Relaxed point defects in GaSe (P63/mmc)

Each is one defect in a periodic cell, named by the atoms that it adds and removes. Nearby atoms may have rearranged, and its site needn't be the most stable one. Unless it was free, the lattice is the bulk crystal's, which may come from another functional.

One interstitial Ni atom (Ga28NiSe28, charge +2, atomic moments summing to 1.8 μB), relaxed in r2SCAN+rVV10:
57
Lattice="7.5076 6.5018 0 -1.8769 9.7527 0 0 0 16.1148" pbc="T T T"
Ni 7.506 6.5 -0.001
Se 3.772 10.829 1.54
Se 0.038 4.308 1.571
Se 3.791 4.359 1.57
Se 5.724 7.53 1.635
Se 1.87 7.579 1.58
Se -0.061 10.789 1.61
Se 5.657 14.176 1.62
Ga 3.719 8.677 2.728
Ga 5.657 11.865 2.718
Ga 1.918 11.952 2.716
Ga 0.014 2.2 2.848
Ga 1.893 5.411 2.761
Ga 5.616 5.384 2.859
Ga 0.046 8.656 2.852
Ga 1.892 5.412 5.197
Ga 3.801 8.634 5.186
Ga 1.849 11.9 5.177
Ga 5.654 11.96 5.177
Ga 0.018 2.17 5.272
Ga 5.639 5.406 5.281
Ga 0.019 8.664 5.276
Se 3.778 10.834 6.27
Se 3.754 4.297 6.363
Se 0.007 4.36 6.359
Se 1.931 7.577 6.362
Se 5.651 7.585 6.404
Se 0.029 10.835 6.406
Se 5.656 14.071 6.407
Se -0.029 2.187 9.705
Se 5.599 5.423 9.708
Se -0.023 8.673 9.71
Se 1.874 11.96 9.748
Se 1.851 5.423 9.843
Se 3.698 8.682 9.75
Se 5.621 11.895 9.753
Ga 5.609 7.594 10.837
Ga -0.012 10.852 10.831
Ga 5.61 14.086 10.839
Ga -0.025 4.296 10.935
Ga 3.779 4.356 10.935
Ga 1.828 7.623 10.926
Ga 3.735 10.846 10.916
Ga 5.583 7.603 13.262
Ga 0.012 10.874 13.254
Ga 5.615 14.057 13.263
Ga 3.71 4.306 13.397
Ga -0.028 4.392 13.394
Ga 1.909 7.578 13.384
Ga 3.737 10.848 13.352
Se -0.029 2.082 14.493
Se 5.69 5.469 14.502
Se -0.096 8.727 14.478
Se 3.757 8.679 14.531
Se 1.837 11.899 14.542
Se 5.592 11.951 14.542
Se 1.856 5.428 14.573

One interstitial Ni atom (Ga28NiSe28, charge +4), relaxed in r2SCAN+rVV10:
57
Lattice="7.5076 6.5018 0 -1.8769 9.7527 0 0 0 16.1148" pbc="T T T"
Se 3.774 4.363 1.511
Se -0.111 10.764 1.532
Se 3.748 10.828 1.536
Se 0.028 4.304 1.571
Se 5.713 7.524 1.605
Se 1.847 7.578 1.578
Se 5.632 14.218 1.594
Ga 5.644 11.91 2.622
Ga 1.894 5.402 2.73
Ga 3.73 8.655 2.655
Ga 1.871 11.97 2.652
Ga 0.003 2.179 2.816
Ga 5.572 5.386 2.836
Ga 0.023 8.671 2.825
Ga 3.806 8.628 5.142
Ga 1.797 11.925 5.13
Ga 5.659 12.002 5.132
Ga 0.012 2.152 5.243
Ga 1.9 5.41 5.172
Ga 5.613 5.403 5.257
Ga 0.008 8.686 5.255
Se 3.766 10.854 6.131
Se -0.013 4.366 6.28
Se 1.931 7.586 6.295
Se 3.738 4.294 6.353
Se 5.638 7.586 6.366
Se 0.022 10.844 6.393
Se 5.647 14.081 6.371
Se -0.019 2.184 9.734
Se 5.61 5.414 9.726
Se -0.012 8.677 9.745
Se 3.701 8.674 9.82
Se 5.641 11.884 9.805
Se 1.887 11.968 9.766
Se 1.868 5.408 10
Ga 5.626 7.575 10.857
Ga 0.008 10.86 10.856
Ga 3.733 10.854 10.939
Ga 5.621 14.087 10.862
Ga -0.039 4.263 10.983
Ga 3.841 4.332 10.988
Ga 1.82 7.641 10.97
Ga 5.615 7.595 13.286
Ga 0.037 10.873 13.276
Ga 5.629 14.066 13.286
Ga 3.744 10.851 13.378
Ga -0.028 4.348 13.485
Ga 3.758 4.286 13.478
Ga 1.897 7.599 13.464
Se -0.005 2.049 14.53
Se -0.094 8.731 14.505
Se 3.782 8.675 14.534
Se 1.876 5.426 14.576
Se 5.754 5.498 14.573
Se 1.855 11.884 14.59
Se 5.597 11.958 14.556
Ni 5.626 16.235 16.112

One interstitial Ni atom (Ga64NiSe64), relaxed in r2SCAN+rVV10:
129
Lattice="15.0153 0 0 7.5076 13.0036 0 0 0 16.1148" pbc="T T T"
Se 1.899 1.075 1.582
Se 5.647 1.073 1.648
Se 13.173 1.071 1.645
Se 3.766 4.329 1.643
Se 15.049 4.33 1.64
Se 7.527 10.841 1.643
Se 11.29 10.836 1.642
Se 9.412 1.085 1.657
Se 7.526 4.327 1.658
Se 11.286 4.327 1.657
Se 5.657 7.58 1.657
Se 9.406 7.584 1.656
Se 13.157 7.575 1.656
Se 16.916 7.579 1.658
Se 15.04 10.83 1.658
Se 18.793 10.832 1.657
Ga 3.797 2.178 2.808
Ga 7.522 2.157 2.812
Ga 11.297 2.158 2.812
Ga 15.013 2.182 2.809
Ga 5.641 5.409 2.812
Ga 9.405 5.414 2.812
Ga 13.169 5.405 2.812
Ga 16.913 5.41 2.815
Ga 7.529 8.677 2.812
Ga 11.282 8.673 2.812
Ga 15.033 8.662 2.812
Ga 18.792 8.665 2.813
Ga 9.408 11.884 2.806
Ga 13.158 11.916 2.813
Ga 16.915 11.92 2.813
Ga 20.67 11.918 2.814
Ni 1.899 1.078 4.027
Ga 7.521 2.157 5.245
Ga 11.297 2.158 5.244
Ga 15.016 2.181 5.25
Ga 5.642 5.41 5.245
Ga 9.405 5.414 5.245
Ga 13.168 5.405 5.244
Ga 16.913 5.411 5.244
Ga 7.529 8.678 5.244
Ga 11.282 8.674 5.245
Ga 15.033 8.663 5.244
Ga 18.791 8.665 5.244
Ga 9.41 11.882 5.246
Ga 13.156 11.915 5.242
Ga 16.914 11.92 5.244
Ga 20.67 11.917 5.242
Ga 3.797 2.176 5.25
Se 5.648 1.071 6.411
Se 9.411 1.085 6.4
Se 13.172 1.071 6.411
Se 3.767 4.328 6.412
Se 7.526 4.328 6.4
Se 11.286 4.328 6.4
Se 15.047 4.332 6.417
Se 5.657 7.581 6.399
Se 9.406 7.584 6.399
Se 13.157 7.576 6.4
Se 16.914 7.581 6.399
Se 7.529 10.843 6.411
Se 11.289 10.837 6.416
Se 15.038 10.832 6.398
Se 18.791 10.833 6.4
Se 1.9 1.076 6.475
Se 3.749 2.167 9.711
Se 7.504 2.168 9.712
Se 11.257 2.168 9.711
Se 15.011 2.167 9.711
Se 5.627 5.419 9.711
Se 9.38 5.418 9.711
Se 13.134 5.419 9.711
Se 16.887 5.419 9.713
Se 7.503 8.669 9.711
Se 11.257 8.669 9.712
Se 15.011 8.669 9.711
Se 18.765 8.669 9.711
Se 9.38 11.921 9.711
Se 13.134 11.919 9.713
Se 16.888 11.92 9.71
Se 20.64 11.919 9.712
Ga 1.874 1.083 10.871
Ga 5.629 1.083 10.87
Ga 9.382 1.083 10.87
Ga 13.135 1.083 10.87
Ga 3.751 4.336 10.87
Ga 7.505 4.335 10.87
Ga 11.258 4.334 10.87
Ga 15.012 4.335 10.87
Ga 5.628 7.586 10.87
Ga 9.381 7.584 10.87
Ga 13.136 7.585 10.87
Ga 16.889 7.587 10.87
Ga 7.504 10.836 10.87
Ga 11.259 10.835 10.87
Ga 15.014 10.835 10.87
Ga 18.764 10.835 10.87
Ga 1.874 1.084 13.301
Ga 5.629 1.083 13.302
Ga 9.382 1.083 13.302
Ga 13.135 1.083 13.302
Ga 3.751 4.335 13.302
Ga 7.505 4.334 13.301
Ga 11.258 4.334 13.301
Ga 15.012 4.335 13.302
Ga 5.627 7.585 13.302
Ga 9.381 7.584 13.302
Ga 13.136 7.585 13.302
Ga 16.889 7.587 13.302
Ga 7.504 10.836 13.302
Ga 11.259 10.835 13.302
Ga 15.014 10.835 13.301
Ga 18.764 10.835 13.301
Se 3.749 2.168 14.461
Se 7.504 2.168 14.46
Se 11.257 2.168 14.46
Se 15.011 2.168 14.461
Se 5.627 5.419 14.46
Se 9.38 5.418 14.461
Se 13.134 5.418 14.46
Se 16.887 5.419 14.459
Se 7.503 8.669 14.46
Se 11.257 8.669 14.46
Se 15.011 8.67 14.461
Se 18.765 8.67 14.461
Se 9.38 11.921 14.461
Se 13.134 11.92 14.458
Se 16.888 11.921 14.461
Se 20.64 11.92 14.459

One interstitial Ni atom (Ga64NiSe64, charge +1, atomic moments summing to 0.8 μB), relaxed in r2SCAN+rVV10:
129
Lattice="15.0153 0 0 7.5076 13.0036 0 0 0 16.1148" pbc="T T T"
Se 1.902 1.079 1.564
Se 9.409 1.074 1.64
Se 7.534 4.332 1.641
Se 11.282 4.333 1.641
Se 5.653 7.582 1.641
Se 9.408 7.574 1.641
Se 13.166 7.583 1.637
Se 16.917 7.582 1.645
Se 15.039 10.83 1.647
Se 18.795 10.833 1.646
Se 5.661 1.081 1.671
Se 13.157 1.083 1.671
Se 3.78 4.332 1.671
Se 15.033 4.333 1.67
Se 7.535 10.825 1.669
Se 11.286 10.822 1.669
Ga 3.796 2.173 2.777
Ga 7.555 2.176 2.814
Ga 11.264 2.178 2.814
Ga 15.025 2.173 2.778
Ga 5.676 5.426 2.814
Ga 9.408 5.412 2.812
Ga 13.139 5.428 2.813
Ga 16.915 5.428 2.816
Ga 7.534 8.64 2.814
Ga 11.286 8.636 2.814
Ga 15.039 8.663 2.813
Ga 18.795 8.666 2.813
Ga 9.411 11.896 2.777
Ga 13.172 11.908 2.817
Ga 16.917 11.915 2.812
Ga 20.663 11.91 2.817
Ni 1.907 1.077 4.03
Ga 7.555 2.176 5.244
Ga 11.264 2.177 5.243
Ga 5.676 5.426 5.244
Ga 9.408 5.412 5.246
Ga 13.14 5.427 5.244
Ga 16.914 5.428 5.241
Ga 7.534 8.639 5.244
Ga 11.286 8.636 5.244
Ga 15.039 8.663 5.245
Ga 18.795 8.665 5.245
Ga 13.173 11.908 5.241
Ga 16.917 11.915 5.245
Ga 20.663 11.91 5.241
Ga 3.796 2.173 5.283
Ga 15.025 2.173 5.282
Ga 9.411 11.895 5.283
Se 5.661 1.081 6.388
Se 9.409 1.074 6.417
Se 13.158 1.083 6.388
Se 3.78 4.333 6.388
Se 7.534 4.331 6.417
Se 11.282 4.332 6.417
Se 15.033 4.333 6.389
Se 5.652 7.582 6.418
Se 9.409 7.574 6.417
Se 13.166 7.583 6.42
Se 16.917 7.583 6.412
Se 7.533 10.825 6.39
Se 11.287 10.822 6.389
Se 15.039 10.831 6.411
Se 18.795 10.833 6.411
Se 1.902 1.078 6.496
Se 3.75 2.168 9.71
Se 7.504 2.167 9.708
Se 11.259 2.167 9.707
Se 15.013 2.168 9.71
Se 5.627 5.418 9.708
Se 9.381 5.418 9.707
Se 13.137 5.418 9.708
Se 16.889 5.418 9.706
Se 7.505 8.671 9.707
Se 11.259 8.67 9.707
Se 15.013 8.67 9.706
Se 18.766 8.67 9.708
Se 9.382 11.921 9.71
Se 13.136 11.92 9.705
Se 16.89 11.92 9.708
Se 20.643 11.921 9.705
Ga 1.873 1.084 10.871
Ga 5.63 1.081 10.869
Ga 9.382 1.083 10.87
Ga 13.133 1.082 10.869
Ga 3.75 4.338 10.869
Ga 7.504 4.334 10.87
Ga 11.258 4.335 10.87
Ga 15.012 4.338 10.87
Ga 5.627 7.586 10.869
Ga 9.381 7.585 10.869
Ga 13.137 7.586 10.87
Ga 16.889 7.587 10.87
Ga 7.501 10.835 10.869
Ga 11.262 10.835 10.869
Ga 15.014 10.835 10.869
Ga 18.765 10.836 10.869
Ga 1.874 1.083 13.302
Ga 5.63 1.081 13.304
Ga 9.382 1.082 13.304
Ga 13.133 1.081 13.304
Ga 3.75 4.338 13.304
Ga 7.504 4.334 13.303
Ga 11.258 4.334 13.304
Ga 15.012 4.338 13.304
Ga 5.627 7.586 13.303
Ga 9.382 7.585 13.303
Ga 13.137 7.586 13.303
Ga 16.889 7.587 13.304
Ga 7.502 10.835 13.303
Ga 11.262 10.835 13.303
Ga 15.013 10.835 13.303
Ga 18.765 10.836 13.303
Se 3.75 2.167 14.463
Se 7.504 2.167 14.465
Se 11.259 2.167 14.466
Se 15.014 2.167 14.463
Se 5.627 5.419 14.465
Se 9.381 5.419 14.465
Se 13.136 5.419 14.466
Se 16.889 5.419 14.467
Se 7.505 8.67 14.465
Se 11.259 8.671 14.465
Se 15.013 8.67 14.467
Se 18.766 8.67 14.465
Se 9.382 11.921 14.463
Se 13.135 11.92 14.467
Se 16.89 11.92 14.465
Se 20.644 11.92 14.467
